Relaxed surfaces of Sc2Te3 (C2/m)

Miller indices refer to the conventional cell with roughly a = 41.2 Å, b = 4.1 Å, c = 14.3 Å, beta = 100.0°. A slab's termination, or an adsorbate's site, needn't be the most stable one. Unless it was free, the lattice is the bulk crystal's, which may come from another functional.

A (001) slab (16 Sc and 24 Te atoms), relaxed in r2SCAN+rVV10:
40
Lattice="4.1247 0 0 2.0623 20.546 0 0 0 28.3736" pbc="T T F"
Te 4.125 11.908 7.524
Te 2.062 15.52 7.943
Te 4.125 19.098 8.575
Te 4.125 2.044 9.138
Sc 2.062 10.807 9.06
Sc 4.125 14.26 9.353
Te 2.062 5.577 9.724
Sc 2.062 17.652 9.92
Te 4.125 9.059 10.338
Sc 2.062 0.64 10.472
Sc 4.125 4.048 11.132
Te 2.062 12.736 11.106
Te 4.125 16.163 11.514
Sc 2.062 7.41 11.747
Te 2.062 19.665 12.164
Sc 4.125 11.124 12.485
Te 2.062 2.642 12.695
Te 4.125 6.131 13.366
Sc 4.125 18.191 13.54
Te 2.062 9.604 13.816
Te 4.125 13.12 14.558
Sc 2.062 4.533 14.834
Te 2.062 16.593 15.008
Te 4.125 20.082 15.679
Sc 2.062 11.6 15.889
Te 4.125 3.059 16.209
Sc 4.125 15.314 16.627
Te 2.062 6.56 16.86
Sc 2.062 18.676 17.242
Te 4.125 9.988 17.267
Sc 2.062 1.538 17.902
Te 2.062 13.665 18.036
Sc 4.125 5.072 18.454
Te 4.125 17.147 18.649
Sc 2.062 8.464 19.021
Te 4.125 0.134 19.235
Sc 4.125 11.916 19.313
Te 2.062 3.626 19.799
Te 4.125 7.204 20.43
Te 2.062 10.816 20.85

A (712) slab (64 Sc and 96 Te atoms), relaxed in r2SCAN+rVV10:
160
Lattice="16.5424 0 0 4.4941 24.7053 0 0 0 23.9605" pbc="T T F"
Te 16.651 4.117 7.008
Te 16.906 12.281 6.983
Te 8.35 12.442 6.99
Te 17.031 20.567 7.011
Te 8.57 20.775 6.992
Te 8.374 4.09 7.08
Te 8.426 8.29 7.21
Te 8.522 16.616 7.166
Te 12.92 8.292 7.431
Te 13.124 16.49 7.398
Te 0.28 0.188 7.534
Te 4.225 0.224 7.529
Te 12.516 0.205 7.488
Te 12.688 4.245 7.53
Te 12.933 12.463 7.497
Te 4.549 16.709 7.507
Te 13.043 20.728 7.489
Te 4.56 20.766 7.532
Te 8.588 0.112 7.555
Te 4.387 4.236 7.608
Te 16.981 8.312 7.592
Te 4.409 8.425 7.583
Te 4.465 12.509 7.626
Te 17.111 16.56 7.565
Sc 14.702 2.195 7.74
Sc 15.012 14.349 7.713
Sc 6.741 14.556 7.712
Sc 6.784 18.639 7.715
Sc 15.005 18.576 7.73
Sc 15.169 22.536 7.735
Sc 6.8 22.619 7.675
Sc 6.418 2.197 7.773
Sc 10.453 2.335 7.787
Sc 2.237 2.369 7.845
Sc 14.888 6.368 7.758
Sc 6.554 6.46 7.769
Sc 6.642 10.408 7.819
Sc 14.878 10.392 7.753
Sc 2.512 10.548 7.802
Sc 19.11 18.666 7.755
Sc 12.666 12.408 10.332
Sc 12.789 16.53 10.327
Sc 12.878 20.513 10.305
Sc 0.189 0.142 10.424
Sc 8.456 0.114 10.433
Sc 12.62 4.416 10.447
Sc 12.664 8.394 10.399
Te 10.813 14.525 10.429
Sc 17.07 16.513 10.434
Sc 4.763 20.583 10.373
Sc 4.427 0.139 10.482
Sc 12.704 0.115 10.466
Te 10.655 6.304 10.488
Sc 16.956 8.43 10.469
Te 10.71 10.411 10.455
Te 15.002 14.48 10.548
Te 6.674 14.577 10.534
Sc 4.708 16.575 10.532
Te 15.007 18.609 10.549
Te 10.827 18.665 10.456
Te 10.947 22.772 10.539
Te 6.466 2.186 10.591
Te 10.6 2.206 10.603
Te 14.719 2.203 10.552
Sc 4.47 4.473 10.631
Te 6.556 6.31 10.563
Te 14.888 6.254 10.565
Te 2.384 6.373 10.644
Sc 4.582 8.424 10.634
Te 6.594 10.421 10.643
Te 14.864 10.391 10.575
Te 2.407 10.505 10.613
Sc 4.718 12.534 10.59
Te 19.086 14.591 10.599
Te 6.732 18.673 10.567
Te 19.052 18.735 10.573
Te 15.073 22.744 10.558
Te 6.782 22.777 10.552
Te 19.233 22.782 10.566
Te 2.314 2.222 10.65
Te 12.927 12.436 13.347
Te 8.739 12.521 13.318
Sc 10.751 14.518 13.326
Te 12.949 16.569 13.316
Sc 10.864 18.469 13.329
Te 13.02 20.72 13.31
Te 0.261 0.198 13.403
Te 4.387 0.17 13.421
Te 8.551 0.165 13.409
Te 12.643 0.16 13.395
Te 12.824 4.207 13.387
Te 8.601 4.269 13.393
Te 16.869 4.333 13.412
Sc 10.625 6.367 13.428
Te 8.659 8.365 13.426
Te 12.79 8.351 13.362
Te 16.874 8.462 13.412
Sc 10.615 10.408 13.371
Te 17.011 12.551 13.386
Te 8.777 16.632 13.397
Te 16.988 16.688 13.395
Te 4.734 20.736 13.358
Te 17.156 20.739 13.408
Te 8.867 20.755 13.37
Te 4.506 4.277 13.505
Sc 14.805 6.429 13.526
Te 4.521 8.417 13.532
Te 4.623 12.531 13.506
Sc 14.92 14.512 13.491
Te 4.679 16.638 13.472
Sc 19.256 18.525 13.514
Sc 6.878 22.828 13.528
Sc 10.907 22.803 13.479
Sc 15.144 22.8 13.536
Sc 19.171 22.827 13.494
Sc 10.571 2.359 13.587
Sc 2.544 6.412 13.634
Sc 2.667 10.534 13.629
Sc 2.67 14.548 13.562
Sc 2.455 2.429 13.655
Sc 8.692 12.534 16.141
Sc 13.097 20.573 16.116
Sc 0.165 0.406 16.226
Sc 8.549 4.303 16.245
Sc 12.766 4.276 16.206
Sc 16.871 4.365 16.23
Sc 8.593 8.386 16.248
Sc 16.864 8.593 16.248
Sc 12.821 12.394 16.159
Sc 16.998 12.55 16.207
Sc 8.78 16.482 16.192
Sc 16.988 16.574 16.202
Sc 4.881 20.607 16.174
Sc 8.915 20.745 16.187
Sc 17.174 20.747 16.22
Sc 8.533 0.323 16.285
Te 10.868 10.433 16.335
Te 10.774 2.176 16.428
Te 14.765 6.382 16.395
Te 10.924 14.517 16.377
Te 14.894 14.63 16.368
Te 10.946 18.706 16.353
Te 19.187 18.697 16.431
Te 11.109 22.718 16.432
Te 6.746 22.83 16.406
Te 15.054 22.754 16.426
Te 2.291 2.214 16.472
Te 10.785 6.233 16.453
Te 2.401 10.479 16.463
Te 18.956 14.65 16.53
Te 19.36 22.737 16.473
Te 2.209 6.452 16.563
Te 6.812 6.326 16.794
Te 6.908 14.651 16.75
Te 14.845 2.375 16.949
Te 6.96 18.852 16.881
Te 6.764 2.166 16.969
Te 6.983 10.5 16.97
Te 14.97 10.661 16.977
Te 15.225 18.825 16.952

A (100) slab (16 Sc and 24 Te atoms), relaxed in r2SCAN+rVV10:
40
Lattice="4.1247 0 0 0 14.3387 0 0 0 38.5641" pbc="T T F"
Te 0 11.162 7.277
Sc 2.062 11.441 9.053
Te 2.062 9.232 10.803
Te 0 12.96 10.758
Te 2.062 2.198 10.888
Sc 0 10.406 12.388
Sc 2.062 14.102 12.374
Sc 0 3.175 12.617
Te 2.062 4.565 14.129
Te 2.062 11.791 14.103
Te 0 8.162 14.242
Te 0 0.863 14.325
Sc 2.062 9.439 15.648
Sc 2.062 2.351 15.795
Te 0 3.524 17.566
Te 2.062 7.134 17.6
Te 0 10.678 17.563
Te 2.062 14.327 17.621
Sc 0 1.135 19.313
Sc 2.062 4.803 19.313
Sc 0 8.271 19.251
Sc 2.062 11.939 19.251
Te 0 13.085 20.943
Te 2.062 2.396 21.001
Te 0 5.94 20.965
Te 2.062 9.55 20.998
Sc 0 10.723 22.769
Sc 0 3.635 22.917
Te 2.062 12.211 24.239
Te 2.062 4.912 24.322
Te 0 8.508 24.436
Te 0 1.283 24.462
Sc 2.062 9.899 25.947
Sc 2.062 2.668 26.176
Sc 0 13.311 26.19
Te 0 10.876 27.676
Te 2.062 0.114 27.806
Te 0 3.842 27.761
Sc 0 1.633 29.511
Te 2.062 1.912 31.287

A (510) slab (48 Sc and 72 Te atoms), relaxed in r2SCAN+rVV10:
120
Lattice="14.3387 0 0 -3.1207 22.7757 0 0 0 25.6499" pbc="T T F"
Te 3.395 3.452 7.384
Te 2.225 7.516 7.401
Te 9.432 7.547 7.398
Te 7.89 17.84 7.366
Te 10.599 3.5 7.493
Te 8.628 22.237 7.857
Te 2.817 18.386 7.973
Te 1.746 22.429 7.956
Sc 5.267 17.162 8.13
Te 10.737 14.56 8.42
Sc 1.48 4.907 8.585
Sc 8.68 5.005 8.588
Sc 0.034 8.802 8.561
Sc 7.237 8.795 8.583
Te 4.939 10.423 8.583
Te 4.226 14.555 8.616
Te 12.126 10.478 8.671
Sc 2.576 1.219 8.908
Sc 9.913 1.199 9
Sc 0.626 20.071 9.159
Sc 7.648 20.147 9.251
Te 6.074 6.418 9.374
Te 13.223 6.426 9.374
Sc 1.793 16.12 9.497
Te 0.101 2.632 9.578
Te 7.308 2.668 9.586
Sc 8.738 16.041 9.638
Te -1.774 21.472 9.69
Sc 3.715 8.108 9.815
Sc 10.914 8.185 9.836
Sc 3.036 12.229 9.851
Sc 10.136 12.37 9.892
Te -0.606 17.562 9.901
Te 5.309 21.565 9.99
Te 0.623 13.56 10.178
Sc 6.022 0.235 10.408
Te 7.574 13.589 10.617
Te 6.274 17.607 10.658
Te 1.481 9.712 10.811
Te 8.615 9.716 10.843
Te 2.568 5.641 11.18
Te 9.747 5.681 11.187
Sc 5.252 15.079 11.36
Te 3.728 1.698 11.481
Te 10.933 1.742 11.603
Te 1.777 20.567 11.688
Te 8.885 20.53 11.791
Sc 0.134 7.118 11.931
Sc 7.309 7.161 11.958
Sc 1.265 3.017 12.075
Sc 8.581 3.125 12.1
Te 2.839 16.535 12.062
Te 9.977 16.646 12.113
Te 4.038 12.617 12.432
Te 11.189 12.689 12.436
Sc -0.804 21.972 12.37
Te 4.935 8.672 12.522
Te 12.134 8.683 12.531
Sc 0.266 17.988 12.581
Sc 6.655 22.08 12.63
Sc 1.443 14.134 13.02
Te 6.283 4.767 13.128
Te 13.423 4.755 13.118
Sc 7.831 18.227 13.069
Te 0.029 0.75 13.214
Te 7.18 0.821 13.218
Sc 8.901 14.242 13.28
Sc 2.637 10.314 13.549
Te -1.879 19.568 13.537
Sc 9.953 10.422 13.574
Te 5.259 19.679 13.588
Sc 3.909 6.278 13.692
Sc 11.084 6.321 13.718
Te -0.787 15.684 13.858
Te 0.285 11.697 14.047
Te 6.321 15.647 13.962
Te 7.49 11.74 14.169
Sc 2.845 21.135 14.29
Te 1.471 7.757 14.462
Te 8.65 7.798 14.47
Te 2.603 3.723 14.807
Te 9.737 3.727 14.839
Te 1.823 18.607 14.992
Te 0.524 22.625 15.033
Sc 5.196 13.204 15.242
Te 7.474 22.654 15.472
Te 2.788 14.649 15.66
Te 8.704 18.652 15.749
Sc 1.082 1.068 15.758
Sc 8.182 1.209 15.799
Sc 0.304 5.254 15.813
Sc 7.503 5.331 15.835
Te 9.871 14.742 15.96
Sc -0.641 20.173 16.012
Te 3.91 10.77 16.064
Te 11.117 10.806 16.072
Sc 6.304 20.095 16.153
Te 5.144 7.02 16.276
Te 12.334 7.013 16.276
Sc 0.449 16.067 16.399
Sc 7.472 16.144 16.491
Sc 1.305 12.239 16.65
Sc 8.642 12.22 16.742
Te 13.431 2.961 16.979
Te 3.871 21.659 17.033
Te 6.279 3.015 17.066
Sc 3.981 4.644 17.067
Sc 11.184 4.636 17.089
Sc 2.538 8.433 17.062
Sc 9.738 8.532 17.065
Te -2.639 21.654 17.23
Sc 2.83 19.052 17.52
Te 6.351 13.786 17.694
Te 5.281 17.828 17.677
Te -0.531 13.977 17.793
Te 8.993 5.923 18.249
Te 0.619 9.939 18.157
Te 1.786 5.891 18.252
Te 7.823 9.987 18.266
Te 0.207 18.375 18.284

A (711) slab (64 Sc and 96 Te atoms), relaxed in r2SCAN+rVV10:
160
Lattice="14.9202 0 0 0.9918 25.0911 0 0 0 27.8195" pbc="T T F"
Te 8.465 6.848 7.174
Te 8.038 11.058 7.336
Te 10.968 24.428 7.347
Te 7.119 19.298 7.632
Te 7.684 15.216 7.663
Sc 7.611 0.309 8.215
Te 5.563 2.321 8.226
Te 6.743 23.328 8.247
Sc 6.843 5.047 8.252
Sc 6.739 8.835 8.315
Sc 6.334 12.919 8.427
Te 4.647 6.652 8.521
Sc 5.814 16.947 8.621
Te 1.256 1.691 8.675
Te 4.331 10.622 8.691
Sc 5.232 20.801 8.71
Te 15.086 9.83 8.781
Te 3.867 14.732 8.751
Sc 3.654 0.205 8.964
Te 3.312 18.714 8.985
Te 3.015 22.87 8.984
Te 14.211 17.956 9.14
Sc 2.619 8.502 9.225
Te 0.983 5.909 9.282
Sc 1.701 16.369 9.444
Te 14.928 14.01 9.558
Sc 15.661 24.567 9.646
Te 13.873 22.195 9.734
Sc 14.222 3.644 9.783
Te 12.44 1.263 9.899
Te 11.962 5.26 9.919
Sc 13.593 7.633 9.916
Sc 13.155 11.589 10.032
Sc 11.591 24.026 10.015
Te 11.376 9.408 10.157
Te 10.994 13.431 10.208
Sc 12.646 15.726 10.194
Sc 12.289 19.673 10.251
Te 10.419 17.589 10.421
Te 9.95 21.61 10.536
Te 7.796 4.741 10.849
Te 8.291 0.565 10.9
Te 7.306 8.777 11.089
Sc 7.619 23.305 11.094
Te 6.84 12.903 11.21
Sc 6.085 2.583 11.286
Te 6.341 16.958 11.425
Sc 5.593 6.547 11.466
Sc 5.206 10.622 11.532
Te 5.82 20.995 11.523
Te 4.321 0.034 11.684
Sc 4.65 14.602 11.67
Te 3.779 4.171 11.771
Sc 4.126 18.563 11.758
Sc 3.484 22.774 11.857
Te 3.214 8.302 11.964
Sc 1.556 5.94 12.102
Te 2.821 12.342 12.07
Te 2.213 16.415 12.215
Te 1.855 20.464 12.3
Sc 0.56 13.949 12.374
Te 1.289 24.55 12.407
Te 14.805 3.506 12.528
Sc 14.498 22.211 12.635
Te 14.207 7.597 12.675
Sc 12.843 1.321 12.76
Te 13.788 11.644 12.808
Sc 12.328 5.301 12.878
Sc 11.775 9.275 12.969
Te 13.235 15.752 12.96
Sc 11.348 13.391 13.139
Te 12.729 19.849 13.056
Te 12.206 23.976 13.106
Sc 10.876 17.351 13.201
Te 10.696 2.946 13.263
Te 10.175 7.025 13.424
Sc 10.396 21.662 13.378
Te 9.719 11.12 13.549
Te 9.188 15.214 13.74
Te 8.737 19.34 13.873
Te 8.115 23.34 13.947
Te 6.672 2.375 14.08
Te 6.141 6.47 14.271
Te 5.685 10.564 14.396
Sc 6.456 21.018 14.442
Sc 4.985 0.238 14.619
Te 5.164 14.643 14.556
Sc 4.513 4.198 14.681
Te 4.646 18.704 14.713
Te 4.123 22.831 14.764
Te 2.625 1.837 14.859
Sc 4.086 8.314 14.851
Sc 3.532 12.288 14.941
Te 2.072 5.946 15.011
Te 1.653 9.992 15.145
Sc 3.017 16.269 15.059
Sc 2.354 20.47 15.185
Te 1.056 14.083 15.291
Sc 0.38 3.64 15.446
Te 15.563 18.13 15.413
Te 14.998 22.216 15.519
Te 13.647 1.174 15.604
Te 13.04 5.248 15.749
Sc 14.304 11.65 15.718
Te 12.646 9.287 15.855
Te 12.081 13.418 16.048
Sc 13.368 19.906 15.962
Sc 11.21 2.987 16.149
Te 11.539 17.556 16.136
Sc 12.726 24.118 16.062
Sc 10.654 6.968 16.288
Te 11.033 21.685 16.297
Te 9.519 0.631 16.395
Sc 10.268 11.042 16.353
Sc 9.775 15.007 16.533
Te 9.02 4.686 16.61
Te 8.555 8.813 16.73
Sc 9.233 19.375 16.726
Te 7.57 17.024 16.92
Te 8.065 12.849 16.971
Te 6.902 21.07 17.283
Te 5.442 0 17.399
Sc 3.215 1.863 17.626
Te 4.866 4.158 17.611
Sc 4.563 23.007 17.568
Te 4.484 8.181 17.663
Sc 2.705 6 17.788
Sc 5.261 18.655 17.805
Sc 2.268 9.956 17.904
Te 3.898 12.329 17.9
Te 3.42 16.326 17.92
Sc 1.638 13.945 18.037
Te 2.979 20.485 18.085
Sc 1.191 18.113 18.174
Te 0.932 3.579 18.262
Sc 14.16 1.22 18.376
Te 14.878 11.681 18.538
Sc 13.241 9.087 18.594
Te 2.641 24.724 18.68
Te 13.837 19.811 18.835
Te 13.54 23.966 18.834
Sc 12.206 17.384 18.855
Te 0.774 7.759 19.038
Te 11.994 2.857 19.068
Te 11.529 6.967 19.129
Te 14.604 15.898 19.144
Sc 11.62 21.879 19.109
Sc 10.047 0.642 19.199
Te 11.213 10.937 19.299
Sc 9.527 4.67 19.393
Sc 9.121 8.754 19.505
Sc 9.017 12.542 19.568
Te 10.297 15.268 19.593
Sc 8.25 17.28 19.605
Te 10.109 19.352 19.572
Te 8.176 2.373 20.157
Te 9.733 23.382 20.188
Te 7.822 6.531 20.483
Te 5.884 18.253 20.472
Te 7.395 10.741 20.645

A (40-1) slab (32 Sc and 48 Te atoms), relaxed in r2SCAN+rVV10 with the first 49 atoms held:
80
Lattice="4.1247 0 0 2.0623 32.6427 0 0 0 33.8538" pbc="T T F"
Te 4.125 2.396 11.825
Te 2.062 13.277 11.861
Te 4.125 24.106 11.863
Sc 4.125 15.165 12.421
Sc 2.062 26.194 12.423
Sc 2.062 4.443 12.499
Te 2.062 17.295 12.926
Te 4.125 28.11 13.012
Te 4.125 6.369 13.077
Sc 2.062 8.588 13.545
Te 4.125 10.443 14.088
Te 2.062 21.368 14.083
Te 4.125 32.184 14.113
Sc 4.125 1.507 14.744
Sc 4.125 23.304 14.707
Te 2.062 3.562 15.196
Te 4.125 14.501 15.249
Te 2.062 25.356 15.235
Sc 2.062 16.367 15.594
Sc 4.125 27.502 15.972
Te 4.125 18.513 16.331
Te 2.062 29.368 16.317
Te 2.062 7.664 16.37
Sc 4.125 9.719 16.822
Sc 2.062 20.565 16.859
Te 4.125 0.783 17.478
Te 2.062 11.685 17.453
Te 4.125 22.501 17.483
Sc 2.062 2.638 18.021
Te 4.125 4.857 18.489
Te 2.062 15.759 18.555
Te 4.125 26.574 18.64
Sc 2.062 6.783 19.067
Sc 4.125 17.675 19.143
Sc 2.062 28.704 19.145
Te 4.125 8.83 19.741
Te 2.062 19.762 19.703
Te 4.125 30.592 19.705
Sc 2.062 10.859 20.058
Sc 4.125 21.784 20.428
Te 2.062 23.813 20.746
Te 2.062 2.051 20.781
Te 4.125 12.88 20.783
Sc 4.125 3.939 21.341
Sc 2.062 14.967 21.343
Sc 4.125 25.859 21.42
Te 2.062 6.069 21.846
Te 4.125 16.884 21.932
Te 2.062 27.785 21.998
Te 2.062 18.976 7.431
Te 4.125 12.405 8.012
Sc 4.125 20.807 8.195
Te 2.062 22.843 8.508
Sc 2.062 13.822 9.12
Te 4.125 16.091 9.529
Te 2.062 5.21 9.731
Te 2.062 27.203 9.667
Sc 2.062 17.974 10.117
Te 2.062 31.206 10.341
Sc 4.125 7.155 10.356
Sc 4.125 29.025 10.402
Te 2.062 9.129 10.726
Te 4.125 20.043 10.954
Sc 2.062 22.116 11.188
Sc 2.062 0.307 11.547
Sc 4.125 30.041 22.444
Te 2.062 10.096 22.922
Te 4.125 21.011 23.097
Sc 2.062 23.037 23.492
Te 2.062 31.466 23.555
Sc 4.125 12.011 23.691
Te 4.125 3.392 24.23
Te 2.062 14.086 24.185
Te 4.125 24.909 24.152
Sc 2.062 5.297 24.492
Sc 4.125 16.281 24.744
Sc 2.062 9.229 25.582
Te 4.125 7.148 25.682
Te 2.062 17.808 25.674
Te 4.125 11.07 26.376

A (20-1) slab (16 Sc and 24 Te atoms), relaxed in r2SCAN+rVV10 with the first 19 atoms held:
40
Lattice="4.1247 0 0 2.0623 23.2001 0 0 0 29.5247" pbc="T T F"
Sc 4.125 15.894 11.898
Te 2.062 13.898 12.091
Te 2.062 9.714 12.641
Sc 4.125 7.657 12.815
Te 2.062 5.585 13.188
Te 2.062 1.348 13.68
Sc 2.062 22.477 14.053
Te 4.125 20.42 14.227
Te 4.125 16.235 14.777
Sc 2.062 14.24 14.97
Te 4.125 12.098 15.255
Sc 2.062 9.953 15.363
Te 4.125 7.958 15.85
Sc 2.062 5.809 16.015
Te 4.125 3.809 16.222
Sc 2.062 1.581 16.643
Te 2.062 22.859 16.855
Te 2.062 18.668 17.344
Sc 4.125 16.812 17.743
Te 2.062 4.67 7.447
Te 2.062 0.699 7.999
Sc 4.125 2.743 7.97
Te 4.125 7.227 10.001
Sc 2.062 5.31 10.223
Sc 2.062 0.984 10.803
Te 4.125 3.076 10.806
Te 2.062 21.998 10.974
Te 2.062 17.907 11.095
Sc 4.125 19.997 11.587
Te 2.062 14.583 17.975
Te 2.062 10.394 18.308
Sc 4.125 12.46 18.266
Te 2.062 6.265 18.819
Sc 4.125 4.097 19.25
Te 2.062 2.142 19.434
Sc 2.062 10.65 21.087
Te 4.125 12.646 21.116
Sc 2.062 6.621 21.554
Te 4.125 8.765 21.992
Te 4.125 4.771 22.099

A (20-1) slab (32 Sc and 48 Te atoms), relaxed in r2SCAN+rVV10 with the first 18 atoms held:
80
Lattice="4.1247 0 0 2.0623 23.2001 0 0 0 42.0758" pbc="T T F"
Sc 4.125 12.451 18.189
Te 2.062 10.424 18.357
Te 2.062 6.218 18.856
Sc 4.125 4.058 19.208
Te 2.062 2.1 19.418
Te 4.125 21.1 20.001
Sc 2.062 19.142 20.21
Te 4.125 16.982 20.563
Te 4.125 12.776 21.061
Sc 2.062 10.75 21.23
Te 4.125 8.652 21.531
Sc 2.062 6.388 21.676
Te 4.125 4.532 22.075
Te 4.125 0.341 22.563
Sc 4.125 21.619 22.775
Te 2.062 19.391 23.197
Sc 4.125 17.391 23.403
Te 2.062 15.242 23.568
Te 2.062 4.628 7.453
Te 2.062 0.663 8.018
Sc 4.125 2.708 7.993
Te 4.125 7.206 9.972
Sc 2.062 5.289 10.222
Sc 2.062 0.965 10.815
Te 4.125 3.059 10.829
Te 2.062 21.992 11.021
Te 2.062 17.987 11.17
Sc 4.125 20.022 11.688
Te 2.062 14.074 12.015
Sc 4.125 16.037 12.089
Te 2.062 9.724 12.608
Sc 4.125 7.669 12.774
Te 2.062 5.598 13.174
Te 2.062 1.246 13.681
Sc 2.062 22.411 14.095
Te 4.125 20.344 14.354
Te 4.125 16.266 14.849
Sc 2.062 14.224 14.888
Te 4.125 12.098 15.236
Sc 2.062 9.961 15.341
Te 4.125 7.957 15.819
Sc 2.062 5.809 16.01
Te 4.125 3.8 16.212
Sc 2.062 1.571 16.641
Te 2.062 22.849 16.886
Te 2.062 18.656 17.366
Te 2.062 14.539 17.845
Sc 4.125 16.798 17.774
Sc 4.125 13.252 24.069
Te 2.062 11.106 24.157
Sc 4.125 8.964 24.429
Te 2.062 6.972 24.655
Te 2.062 2.786 25.16
Sc 4.125 0.733 25.356
Te 4.125 21.846 25.719
Te 4.125 17.605 26.249
Sc 2.062 15.534 26.63
Te 4.125 13.473 26.798
Te 4.125 9.332 27.291
Sc 2.062 7.311 27.548
Te 4.125 5.196 27.839
Sc 2.062 3.044 27.878
Te 4.125 1.037 28.36
Sc 4.125 22.085 28.524
Te 2.062 20.09 28.82
Sc 4.125 17.853 29.24
Te 2.062 15.926 29.439
Sc 4.125 9.897 30.117
Te 2.062 11.653 30.423
Te 2.062 7.645 30.483
Te 2.062 3.469 30.839
Sc 4.125 5.544 30.83
Te 4.125 22.548 31.348
Sc 2.062 20.392 31.825
Te 4.125 18.432 32.019
Sc 2.062 3.742 33.618
Te 4.125 5.74 33.663
Sc 4.125 22.924 34.082
Te 4.125 1.862 34.515
Te 2.062 21.082 34.657

A (711) slab (64 Sc and 96 Te atoms), relaxed in r2SCAN+rVV10:
160
Lattice="14.9202 0 0 0.9918 25.0911 0 0 0 27.6463" pbc="T T F"
Te 10.962 7.396 6.745
Te 10.959 11.628 7.309
Te 10.34 15.741 7.252
Te 9.415 24.027 7.543
Te 9.982 19.893 7.569
Sc 9.419 5.6 7.935
Te 7.974 3.065 8.042
Sc 9.468 9.489 8.031
Sc 9.086 13.481 8.299
Sc 8.621 17.588 8.336
Te 7.123 11.234 8.401
Te 3.33 6.278 8.475
Te 7.246 7.232 8.453
Sc 8.106 21.639 8.475
Sc 6.531 0.478 8.563
Te 6.649 15.265 8.607
Te 6.161 19.411 8.618
Te 2.555 14.423 8.74
Te 5.602 23.408 8.777
Te 4.2 2.396 8.93
Sc 5.777 4.86 8.926
Te 1.573 22.631 9.039
Sc 5.05 13.04 9.085
Te 3.312 10.501 9.208
Sc 3.996 21.041 9.311
Te 2.311 18.681 9.439
Sc 1.938 4.108 9.596
Te 0.138 1.783 9.679
Sc 1.568 8.304 9.703
Te 14.241 9.909 9.846
Sc 1.004 12.261 9.83
Te 14.587 5.871 9.851
Sc 15.507 16.196 9.902
Te 13.322 18.052 10.042
Te 13.707 14.039 10.051
Sc 14.93 20.372 10.067
Sc 14.556 24.288 10.178
Te 12.683 22.232 10.318
Te 11.243 1.218 10.458
Sc 12.937 3.587 10.459
Te 10.557 5.267 10.53
Te 10.074 9.341 10.796
Sc 8.903 2.958 10.866
Te 9.615 13.441 11.071
Te 9.125 17.569 11.115
Sc 8.308 7.255 11.269
Sc 7.919 11.181 11.348
Te 8.618 21.637 11.282
Te 7.117 0.597 11.383
Sc 7.496 15.272 11.448
Sc 6.931 19.267 11.542
Sc 6.397 23.244 11.513
Te 6.578 4.676 11.624
Sc 4.765 2.348 11.762
Te 6.054 8.857 11.798
Te 5.522 12.943 11.857
Sc 3.842 10.61 12.039
Te 5.108 17.004 11.959
Te 4.505 21.091 12.083
Te 3.127 0.017 12.193
Te 2.551 4.111 12.344
Sc 2.851 18.61 12.259
Te 2.166 8.143 12.452
Sc 0.876 1.752 12.588
Te 1.57 12.244 12.604
Sc 15.126 6.008 12.729
Te 1.161 16.298 12.69
Sc 14.615 9.95 12.807
Te 15.515 20.399 12.832
Sc 14.06 13.935 12.879
Sc 13.614 18.023 12.973
Te 14.997 24.513 12.978
Sc 13.163 21.995 13.103
Te 13.485 3.529 13.193
Te 12.964 7.596 13.221
Te 12.465 11.674 13.331
Sc 11.635 1.179 13.354
Te 12 15.764 13.444
Te 11.46 19.877 13.602
Te 9.413 2.945 13.784
Te 11.008 23.956 13.862
Te 8.961 7.025 14.044
Te 8.421 11.137 14.202
Sc 7.794 0.632 14.292
Te 7.956 15.228 14.315
Te 7.457 19.306 14.425
Sc 7.259 4.906 14.543
Te 6.936 23.372 14.453
Te 5.425 2.389 14.668
Sc 6.807 8.878 14.673
Te 4.907 6.502 14.815
Sc 6.361 12.966 14.767
Sc 5.807 16.951 14.84
Sc 5.296 20.893 14.917
Te 4.34 10.603 14.957
Te 3.931 14.657 15.043
Sc 3.634 0.058 15.058
Te 3.335 18.758 15.194
Te 2.95 22.79 15.302
Sc 2.65 8.292 15.387
Te 1.382 1.793 15.454
Te 0.997 5.81 15.563
Sc 1.66 16.292 15.608
Te 0.393 9.898 15.687
Te 14.9 13.959 15.789
Te 14.368 18.044 15.848
Sc 15.657 24.554 15.884
Te 13.844 22.225 16.023
Sc 14.025 3.658 16.133
Sc 13.49 7.634 16.105
Sc 12.925 11.63 16.199
Te 12.313 1.214 16.264
Sc 12.503 15.721 16.298
Te 11.803 5.265 16.365
Sc 12.113 19.646 16.377
Te 11.297 9.333 16.531
Te 10.806 13.461 16.575
Sc 11.518 23.944 16.78
Te 10.348 17.56 16.851
Te 9.864 21.634 17.116
Te 8.186 0.593 17.189
Sc 7.485 23.315 17.187
Te 7.738 4.67 17.328
Sc 5.865 2.613 17.468
Sc 5.492 6.53 17.579
Te 7.099 8.85 17.605
Te 6.714 12.863 17.595
Sc 4.915 10.705 17.744
Sc 4.497 14.64 17.816
Te 6.18 16.992 17.8
Te 5.835 21.031 17.795
Sc 3.933 18.598 17.943
Te 4.371 0.027 17.968
Sc 3.563 22.793 18.05
Te 3.191 8.22 18.207
Sc 1.506 5.86 18.335
Te 2.189 16.4 18.439
Te 3.928 4.27 18.607
Sc 15.372 13.861 18.562
Sc 14.644 22.041 18.721
Te 1.301 24.505 18.716
Te 14.819 3.493 18.869
Te 2.946 12.478 18.906
Te 14.26 7.491 19.029
Te 13.773 11.637 19.039
Sc 12.899 1.332 19.083
Sc 12.316 5.263 19.172
Te 13.299 15.667 19.245
Te 13.176 19.669 19.194
Te 2.172 20.623 19.172
Sc 11.8 9.313 19.31
Sc 11.336 13.421 19.348
Sc 10.953 17.412 19.615
Te 12.447 23.836 19.604
Sc 11.003 21.302 19.711
Te 11.006 2.875 20.103
Te 10.439 7.009 20.078
Te 9.462 15.273 20.337
Te 10.082 11.161 20.394
Te 9.459 19.505 20.901
